Relaxed structures: monolayer SnO on Nb(110)

The learned potential PET-MAD placed the sheet on the contact. DFT then relaxed the sheet and the contact's outer planes.

The sheet on a slab of the contact (Nb52O14Sn14), relaxed in r2SCAN+rVV10:
80
Lattice="3.7549 7.5097 0 -11.2646 3.7549 0 0 0 25.8352" pbc="T T F"
Nb 0.289 1.589 7.039
Nb -4.332 2.455 7.039
Nb -8.954 3.322 7.039
Nb -1.733 3.61 7.039
Nb -6.354 4.477 7.039
Nb 0.867 4.766 7.039
Nb -3.755 5.632 7.039
Nb -8.376 6.499 7.039
Nb -1.155 6.788 7.039
Nb -5.777 7.654 7.039
Nb 1.444 7.943 7.039
Nb -3.177 8.809 7.039
Nb -7.799 9.676 7.039
Nb 0 0 9.291
Nb -2.022 2.022 9.291
Nb -6.643 2.888 9.291
Nb 0.578 3.177 9.291
Nb -4.044 4.044 9.291
Nb -8.665 4.91 9.291
Nb -1.444 5.199 9.291
Nb -6.066 6.066 9.291
Nb 1.155 6.354 9.291
Nb -3.466 7.221 9.291
Nb -8.087 8.087 9.291
Nb -0.867 8.376 9.291
Nb -5.488 9.243 9.291
Nb 0.289 1.589 11.63
Nb -4.332 2.455 11.63
Nb -8.954 3.322 11.63
Nb -1.733 3.61 11.63
Nb -6.354 4.477 11.63
Nb 0.867 4.766 11.63
Nb -3.755 5.632 11.63
Nb -8.376 6.499 11.63
Nb -1.155 6.788 11.63
Nb -5.777 7.654 11.63
Nb 1.444 7.943 11.63
Nb -3.177 8.809 11.63
Nb -7.799 9.676 11.63
Nb -6.637 2.865 13.917
Nb 0.594 3.107 13.938
Nb -6.076 6.135 13.95
Nb 1.141 6.404 13.923
Nb -2.01 2.055 13.967
Nb -4.078 4.091 13.964
Nb -8.642 4.875 13.975
Nb -1.408 5.146 13.967
Nb -3.47 7.164 13.959
Nb 3.734 7.514 13.967
Nb -8.116 8.137 13.97
Nb -0.873 8.386 13.98
Nb -5.46 9.216 13.966
Sn -6.554 4.659 16.398
Sn 0.938 4.688 16.378
Sn -2.828 8.461 16.434
Sn -10.335 4.691 16.503
Sn -2.814 4.68 16.523
Sn -6.559 8.429 16.516
Sn 0.961 8.412 16.467
O -6.571 2.807 17.576
O 0.922 2.819 17.606
O -8.45 4.689 17.613
O -4.683 4.657 17.645
O -0.944 4.702 17.63
O -6.544 6.54 17.629
O 0.956 6.541 17.582
O -8.436 8.416 17.618
O -0.931 8.431 17.609
O -0.935 0.917 17.684
O -2.796 2.796 17.693
O -2.834 6.57 17.665
O -4.694 8.452 17.669
O -6.573 10.314 17.718
Sn -8.43 2.823 18.817
Sn -4.697 2.786 18.802
Sn -0.923 2.82 18.826
Sn -4.695 6.55 18.824
Sn 2.803 6.533 18.824
Sn -8.445 6.553 18.784
Sn -0.931 6.566 18.791

The sheet on a slab of the contact (Nb65O14Sn14), relaxed in r2SCAN+rVV10:
93
Lattice="3.7549 7.5097 0 -11.2646 3.7549 0 0 0 28.1816" pbc="T T F"
Nb 0 0 7.064
Nb -2.022 2.022 7.064
Nb -6.643 2.888 7.064
Nb 0.578 3.177 7.064
Nb -4.044 4.044 7.064
Nb -8.665 4.91 7.064
Nb -1.444 5.199 7.064
Nb -6.066 6.066 7.064
Nb 1.155 6.354 7.064
Nb -3.466 7.221 7.064
Nb -8.087 8.087 7.064
Nb -0.867 8.376 7.064
Nb -5.488 9.243 7.064
Nb 0.289 1.589 9.308
Nb -4.332 2.455 9.308
Nb -8.954 3.322 9.308
Nb -1.733 3.61 9.308
Nb -6.354 4.477 9.308
Nb 0.867 4.766 9.308
Nb -3.755 5.632 9.308
Nb -8.376 6.499 9.308
Nb -1.155 6.788 9.308
Nb -5.777 7.654 9.308
Nb 1.444 7.943 9.308
Nb -3.177 8.809 9.308
Nb -7.799 9.676 9.308
Nb 0 0 11.656
Nb -2.022 2.022 11.656
Nb -6.643 2.888 11.656
Nb 0.578 3.177 11.656
Nb -4.044 4.044 11.656
Nb -8.665 4.91 11.656
Nb -1.444 5.199 11.656
Nb -6.066 6.066 11.656
Nb 1.155 6.354 11.656
Nb -3.466 7.221 11.656
Nb -8.087 8.087 11.656
Nb -0.867 8.376 11.656
Nb -5.488 9.243 11.656
Nb 0.289 1.589 13.982
Nb -4.332 2.455 13.982
Nb -8.954 3.322 13.982
Nb -1.733 3.61 13.982
Nb -6.354 4.477 13.982
Nb 0.867 4.766 13.982
Nb -3.755 5.632 13.982
Nb -8.376 6.499 13.982
Nb -1.155 6.788 13.982
Nb -5.777 7.654 13.982
Nb 1.444 7.943 13.982
Nb -3.177 8.809 13.982
Nb -7.799 9.676 13.982
Nb -2.018 1.984 16.278
Nb -6.676 2.906 16.288
Nb 0.542 3.214 16.296
Nb -4.013 4.009 16.302
Nb -8.653 4.953 16.281
Nb -1.448 5.247 16.278
Nb -6.068 6.014 16.279
Nb 1.134 6.329 16.283
Nb -3.486 7.245 16.307
Nb -8.052 8.057 16.292
Nb -0.841 8.379 16.286
Nb -5.49 9.256 16.277
Nb -7.503 11.255 16.311
Sn -1.801 3.669 18.724
Sn -5.575 7.46 18.738
Sn -9.295 3.645 18.762
Sn -5.571 3.689 18.841
Sn -9.313 7.43 18.847
Sn -1.789 7.413 18.822
Sn 1.927 7.464 18.794
O -1.824 1.821 19.928
O -1.779 5.526 19.938
O -3.668 7.417 19.942
O -5.554 9.303 19.922
O -7.443 11.193 19.932
O 0.095 3.648 19.967
O -7.425 3.657 19.998
O -3.705 3.704 19.954
O -9.287 5.529 19.983
O -5.592 5.588 19.958
O 1.927 5.574 20.009
O 0.066 7.442 20.008
O -7.46 7.463 19.982
O -1.799 9.306 20.029
Sn 0.076 1.785 21.122
Sn -3.686 5.561 21.116
Sn -7.442 9.333 21.133
Sn -3.685 9.287 21.146
Sn -3.679 1.824 21.154
Sn 0.066 5.539 21.155
Sn -7.437 5.562 21.154
